Relaxed surfaces of TiCr2Ni9 (I4/mmm)

Miller indices refer to the conventional cell with roughly a = 3.5 Å, c = 21.4 Å. A slab's termination, or an adsorbate's site, needn't be the most stable one. Unless it was free, the lattice is the bulk crystal's, which may come from another functional.

A (116) slab (12 Cr, 54 Ni and 6 Ti atoms), relaxed in r2SCAN:
72
Lattice="4.9804 0 0 0 13.0826 0 0 0 24.9553" pbc="T T F"
Cr 2.49 2.749 7.329
Cr 2.49 11.452 7.337
Ni 1.209 0.556 7.435
Ni 3.771 0.556 7.435
Ni 0 2.707 7.413
Ni 1.207 4.891 7.448
Ni 3.774 4.891 7.448
Ni 0 7.06 7.364
Ti 2.49 7.073 7.373
Ni 1.202 9.262 7.389
Ni 3.778 9.262 7.389
Ni 0 11.466 7.388
Ni 1.247 1.971 9.415
Ni 3.734 1.971 9.415
Cr 0 4.137 9.436
Ni 2.49 4.139 9.416
Ni 1.257 6.319 9.433
Ni 3.724 6.319 9.433
Ti 0 8.489 9.384
Ni 2.49 8.51 9.375
Ni 1.243 10.709 9.405
Ni 3.737 10.709 9.405
Cr 0 12.859 9.424
Ni 2.49 12.88 9.401
Ni 0 1.242 11.443
Cr 2.49 1.216 11.447
Ti 2.49 9.934 11.449
Ni 1.244 12.137 11.448
Ni 3.736 12.137 11.448
Ni 1.244 3.393 11.454
Ni 3.736 3.393 11.454
Ni 0 5.554 11.475
Cr 2.49 5.562 11.461
Ni 1.246 7.731 11.468
Ni 3.735 7.731 11.468
Ni 0 9.935 11.453
Ni 1.245 0.483 13.487
Ni 3.736 0.483 13.487
Cr 0 2.652 13.494
Ni 2.49 2.66 13.48
Ni 1.246 4.821 13.501
Ni 3.735 4.821 13.501
Cr 0 6.997 13.508
Ni 2.49 6.971 13.512
Ni 1.246 9.159 13.508
Ni 3.735 9.159 13.508
Ti 0 11.362 13.506
Ni 2.49 11.361 13.502
Ni 1.233 1.895 15.523
Ni 3.747 1.895 15.523
Ni 0 4.075 15.539
Cr 2.49 4.078 15.519
Ni 1.243 6.243 15.541
Ni 3.737 6.243 15.541
Cr 2.49 8.437 15.531
Ni 0 8.416 15.555
Ni 1.247 10.587 15.55
Ni 3.733 10.587 15.55
Ni 0 12.786 15.58
Ti 2.49 12.807 15.571
Ni 1.284 3.323 17.507
Ni 3.697 3.323 17.507
Ni 2.49 5.506 17.544
Ni 1.281 7.658 17.519
Ni 3.699 7.658 17.519
Ti 0 1.142 17.582
Ni 2.49 1.153 17.592
Cr 0 5.465 17.626
Cr 0 9.845 17.619
Ni 2.49 9.83 17.567
Ni 1.288 12.034 17.566
Ni 3.692 12.034 17.566

A (001) slab (4 Cr, 18 Ni and 2 Ti atoms, net moment 2.7 μB), relaxed in r2SCAN with the first 8 atoms held:
24
Lattice="4.9765 0 0 0 4.9804 0 0 0 23.6198" pbc="T T F"
Ni 1.244 1.245 10.898
Ni 3.732 1.245 10.898
Ni 1.244 3.735 10.898
Ni 3.732 3.735 10.898
Cr 0 0 12.675
Ni 2.488 0 12.66
Ni 0 2.49 12.659
Cr 2.488 2.49 12.675
Ni 1.244 1.246 7.444
Ni 3.732 1.246 7.444
Ni 1.244 3.734 7.444
Ni 3.732 3.734 7.444
Ni 0 0 9.112
Cr 2.488 0 9.116
Cr 0 2.49 9.121
Ni 2.488 2.49 9.118
Ni 1.244 1.245 14.459
Ni 3.732 1.245 14.459
Ni 1.244 3.736 14.459
Ni 3.732 3.736 14.459
Ni 0 0 16.139
Ni 2.488 2.49 16.136
Ti 2.488 0 16.32
Ti 0 2.49 16.32

A (118) slab (12 Cr, 54 Ni and 6 Ti atoms, net moment 7.2 μB), relaxed in r2SCAN with the first 28 atoms held:
72
Lattice="4.9765 0 0 -2.4882 14.6508 0 0 0 25.3298" pbc="T T F"
Ni -1.244 7.388 10.675
Ni 1.244 7.388 10.675
Ti 0 9.572 11.002
Ni 2.488 9.572 11.002
Ni -1.244 11.756 11.329
Ni 1.244 11.756 11.329
Cr 0 13.901 11.62
Ni 2.488 13.912 11.63
Ni 1.244 1.4 11.915
Ni 3.732 1.4 11.915
Ni 0 3.538 12.2
Cr 2.488 3.549 12.21
Ni 1.244 5.695 12.501
Ni 3.732 5.695 12.501
Ni 0 7.879 12.828
Ti 2.488 7.879 12.828
Ni -1.244 10.063 13.156
Ni 1.244 10.063 13.156
Cr 2.488 12.208 13.446
Ni 0 12.22 13.457
Ni -1.244 14.358 13.742
Ni 1.244 14.358 13.742
Ni 2.488 1.846 14.027
Cr 0 1.856 14.036
Ni 1.244 4.002 14.328
Ni 3.732 4.002 14.328
Ti 0 6.186 14.654
Ni 2.488 6.186 14.654
Ti 0 12.995 7.476
Ni 2.488 13.167 7.462
Ni 1.231 0.529 7.749
Ni 3.745 0.529 7.749
Cr 2.488 2.645 7.943
Ni 0 2.648 8.005
Ni 1.21 4.786 8.323
Ni 3.766 4.786 8.323
Cr 2.488 6.924 8.525
Ni 0 6.928 8.573
Ni -1.198 9.089 8.91
Ni 1.198 9.089 8.91
Ni 0 11.262 9.136
Ti 2.488 11.264 9.081
Ni -1.236 13.402 9.517
Ni 1.236 13.402 9.517
Ni 2.488 0.936 9.806
Cr 0 0.962 9.802
Ni 1.245 3.085 10.106
Ni 3.731 3.085 10.106
Ni 2.488 5.222 10.373
Cr 0 5.261 10.381
Ni -1.249 8.371 14.972
Ni 1.249 8.371 14.972
Cr 0 10.496 15.274
Ni 2.488 10.54 15.288
Ni -1.243 12.673 15.536
Ni 1.243 12.673 15.536
Ni 0 0.182 15.832
Cr 2.488 0.161 15.871
Ni 1.225 2.337 16.148
Ni 3.752 2.337 16.148
Ni 0 4.483 16.459
Ti 2.488 4.467 16.464
Ni 1.204 6.661 16.741
Ni 3.773 6.661 16.741
Ni 0 8.825 17.076
Cr 2.488 8.83 17.13
Ni -1.207 10.988 17.337
Ni 1.207 10.988 17.337
Ni 0 13.128 17.655
Cr 2.488 13.135 17.671
Ni 1.272 0.587 17.849
Ni 3.705 0.587 17.849

A (114) slab (12 Cr, 54 Ni and 6 Ti atoms, net moment 6.8 μB), relaxed in r2SCAN with the first 28 atoms held:
72
Lattice="4.9765 0 0 -2.4882 11.8421 0 0 0 27.8769" pbc="T T F"
Ni 0 1.18 11.49
Cr 2.488 1.167 11.484
Ni -1.244 10.879 11.868
Ni 1.244 10.879 11.868
Ti 0 8.7 12.231
Ni 2.488 8.7 12.231
Ni -1.244 6.522 12.594
Ni 1.244 6.522 12.594
Cr 0 4.391 12.978
Ni 2.488 4.378 12.972
Ni 1.244 2.255 13.361
Ni 3.732 2.255 13.361
Cr 0 0.12 13.743
Ni 2.488 0.134 13.75
Ni -1.244 9.831 14.128
Ni 1.244 9.831 14.128
Ni 0 7.653 14.49
Ti 2.488 7.653 14.49
Ni 1.244 5.474 14.853
Ni 3.732 5.474 14.853
Ni 0 3.33 15.231
Cr 2.488 3.344 15.238
Ni 1.244 1.208 15.62
Ni 3.732 1.208 15.62
Cr 0 10.915 16.002
Ni 2.488 10.928 16.008
Ni -1.244 8.784 16.387
Ni 1.244 8.784 16.387
Ni 1.246 1.07 7.459
Ni 3.73 1.07 7.459
Ti 0 10.771 7.744
Ni 2.488 10.823 7.707
Ni -1.29 8.658 8.128
Ni 1.29 8.658 8.128
Cr 0 6.484 8.433
Ni 2.488 6.501 8.478
Ni 1.274 4.373 8.871
Ni 3.702 4.373 8.871
Ni 2.488 2.267 9.141
Cr 0 2.252 9.249
Ni 1.257 0.082 9.623
Ni 3.719 0.082 9.623
Ni 0 9.744 9.954
Ti 2.488 9.764 9.958
Ni -1.243 7.576 10.345
Ni 1.243 7.576 10.345
Ni 0 5.412 10.699
Cr 2.488 5.452 10.704
Ni 1.25 3.293 11.108
Ni 3.727 3.293 11.108
Ti 0 6.595 16.783
Ni 2.488 6.605 16.774
Ni 1.254 4.453 17.113
Ni 3.723 4.453 17.113
Cr 0 2.292 17.493
Ni 2.488 2.305 17.503
Ni 1.245 0.165 17.861
Ni 3.732 0.165 17.861
Cr 2.488 9.845 18.234
Ni 0 9.87 18.261
Ni -1.248 7.678 18.668
Ni 1.248 7.678 18.668
Ni 0 5.529 19.019
Ti 2.488 5.556 19.037
Ni 1.205 3.375 19.312
Ni 3.771 3.375 19.312
Ni 0 1.235 19.723
Cr 2.488 1.299 19.774
Ni -1.245 10.955 20.08
Ni 1.245 10.955 20.08
Ni 2.488 8.896 20.392
Cr 0 8.778 20.514
